Relaxed surfaces of IrSbSe (P213)

Miller indices refer to the conventional cell with roughly a = 6.2 Å. A slab's termination, or an adsorbate's site, needn't be the most stable one. Unless it was free, the lattice is the bulk crystal's, which may come from another functional.

A (100) slab (8 Ir, 8 Sb and 8 Se atoms), relaxed in r2SCAN+rVV10:
24
Lattice="6.2068 0 0 0 6.2068 0 0 0 25.1724" pbc="T T F"
Sb 2.223 0.892 7.131
Se 0.723 3.942 7.234
Ir 6.181 6.162 8.019
Ir 2.946 3.129 8.167
Se 3.809 5.479 8.589
Sb 5.386 2.343 8.66
Se 2.341 2.301 10.298
Sb 0.772 5.389 10.279
Ir 3.123 0.004 10.991
Ir 0.01 3.038 11.054
Se 5.45 0.716 11.772
Sb 3.866 3.845 11.802
Sb 2.34 0.742 13.37
Se 0.757 3.82 13.4
Ir 6.197 6.141 14.118
Ir 3.084 3.107 14.182
Sb 5.434 2.286 14.893
Se 3.866 5.405 14.874
Sb 0.82 5.447 16.512
Se 2.398 2.375 16.584
Ir 3.261 0.025 17.005
Ir 0.025 3.058 17.153
Se 5.484 0.838 17.938
Sb 3.984 3.996 18.042

A (201) slab (16 Ir, 16 Sb and 16 Se atoms), relaxed in r2SCAN+rVV10:
48
Lattice="6.2068 0 0 0 13.8787 0 0 0 24.7417" pbc="T T F"
Sb 3.346 1.896 7.081
Sb 2.236 12.117 7.1
Ir 6.121 11.062 7.656
Ir 3.401 4.294 7.818
Se 2.199 6.471 7.824
Se 3.859 10.109 7.793
Se 5.684 4.386 8.419
Se 0.772 1.099 8.523
Ir 3.082 0.057 8.897
Ir 0.035 6.784 9.024
Sb 0.802 9.298 9.238
Sb 5.457 12.908 9.227
Sb 3.824 7.242 9.865
Sb 2.407 3.798 10.062
Ir 3.13 9.743 10.243
Ir 0.047 2.763 10.274
Se 2.401 12.165 10.635
Se 3.929 1.754 10.652
Se 5.463 10.039 11.242
Se 0.705 6.549 11.35
Ir 0.079 12.459 11.661
Ir 3.064 5.58 11.759
Sb 0.815 1.041 12.058
Sb 5.427 4.496 12.054
Sb 2.324 9.382 12.688
Sb 3.919 12.838 12.684
Ir 6.168 8.299 12.983
Ir 3.182 1.42 13.081
Se 3.809 7.33 13.392
Se 2.359 3.84 13.5
Se 5.504 1.714 14.107
Se 0.826 12.124 14.09
Ir 0.026 4.136 14.498
Ir 3.15 11.116 14.468
Sb 5.51 10.08 14.68
Sb 0.721 6.637 14.876
Sb 2.354 0.97 15.515
Sb 3.906 4.581 15.504
Ir 3.138 7.095 15.718
Ir 6.185 13.822 15.845
Se 3.875 12.779 16.219
Se 2.58 9.493 16.323
Se 0.756 3.77 16.949
Se 5.302 7.408 16.918
Ir 0.298 9.585 16.924
Ir 3.018 2.817 17.086
Sb 5.34 1.761 17.641
Sb 0.242 11.983 17.66

A (110) slab (12 Ir, 12 Sb and 12 Se atoms), relaxed in r2SCAN+rVV10:
36
Lattice="6.2068 0 0 0 8.7777 0 0 0 27.4058" pbc="T T F"
Se 2.243 8.012 7.166
Se 3.91 3.419 8.123
Ir 6.111 4.379 8.308
Sb 2.191 5.525 8.364
Ir 0.176 8.539 8.409
Sb 0.827 2.13 9.124
Sb 3.911 8.724 9.234
Ir 3.124 2.24 10.321
Sb 5.396 5.512 10.431
Ir 3.065 6.6 10.537
Se 0.749 7.624 10.526
Se 5.49 2.184 11.385
Se 2.354 4.359 11.553
Ir 6.183 0.013 12.579
Sb 2.347 1.107 12.563
Ir 0.039 4.33 12.584
Se 3.857 7.743 12.644
Sb 3.886 4.388 13.683
Sb 0.783 6.584 13.723
Sb 5.45 1.088 14.842
Ir 3.08 2.181 14.827
Se 0.753 3.229 14.762
Ir 3.143 6.642 14.822
Se 5.457 6.613 15.853
Se 2.386 0.01 16.021
Se 3.853 3.349 16.88
Ir 6.168 4.372 16.869
Sb 2.293 5.46 16.975
Ir 0.021 8.732 17.085
Sb 0.807 2.248 18.172
Sb 3.93 0.064 18.281
Ir 3.28 2.433 18.997
Sb 5.295 5.447 19.042
Ir 3.008 6.593 19.098
Se 0.807 7.553 19.283
Se 5.347 2.96 20.24

A (211) slab (20 Ir, 20 Sb and 20 Se atoms), relaxed in r2SCAN+rVV10 with the first 24 atoms held:
60
Lattice="8.7777 0 0 0 10.7504 0 0 0 26.4058" pbc="T T F"
Se 6.583 0.497 11.007
Sb 6.583 3.127 11.007
Ir 6.583 7.118 11.007
Ir 2.155 7.183 11.03
Sb 4.389 8.513 10.999
Se 0 5.807 11.053
Se 1.138 2.223 11.617
Sb 3.298 4.93 11.644
Ir 0 0.016 12.228
Ir 4.429 0.016 12.297
Se 5.446 5.807 12.884
Sb 7.674 8.513 12.911
Ir 2.194 3.535 13.541
Sb 0 4.93 13.533
Se 2.194 7.664 13.541
Sb 2.194 10.294 13.541
Se 4.389 2.223 13.587
Ir 6.544 3.6 13.564
Sb 7.687 1.347 14.178
Se 5.526 9.39 14.151
Ir 0.04 7.183 14.831
Ir 4.389 7.183 14.762
Se 1.057 2.223 15.418
Sb 3.285 4.93 15.445
Ir 8.447 6.975 7.322
Se 4.462 10.142 7.446
Se 5.581 2.442 7.791
Sb 7.532 4.635 7.784
Se 2.246 4.019 8.377
Sb 0.223 1.249 8.485
Sb 1.815 6.608 8.483
Ir 6.614 0.252 8.557
Ir 3.777 8.204 8.594
Ir 2.354 10.458 8.706
Se 5.42 5.865 9.062
Sb 7.541 8.582 9.054
Ir 0.065 3.556 9.743
Ir 4.369 3.633 9.685
Sb 3.315 1.358 10.376
Se 0.975 9.362 10.39
Se 6.573 4.086 16.042
Sb 6.57 6.685 16.049
Ir 2.071 0.006 16.131
Sb 4.346 1.319 16.145
Ir 6.572 10.679 16.115
Se 8.738 9.331 16.197
Se 1.129 5.833 16.594
Sb 3.359 8.557 16.736
Ir 0.052 3.716 17.255
Ir 4.437 3.574 17.387
Sb 7.692 1.51 17.853
Se 5.488 9.307 18.043
Ir 2.246 6.924 18.35
Se 1.469 0.509 18.536
Ir 6.519 7.027 18.531
Sb 2.186 3.156 18.695
Se 4.363 5.807 18.741
Sb 0.038 8.183 18.691
Se 5.834 2.75 19.331
Sb 7.709 4.844 19.365
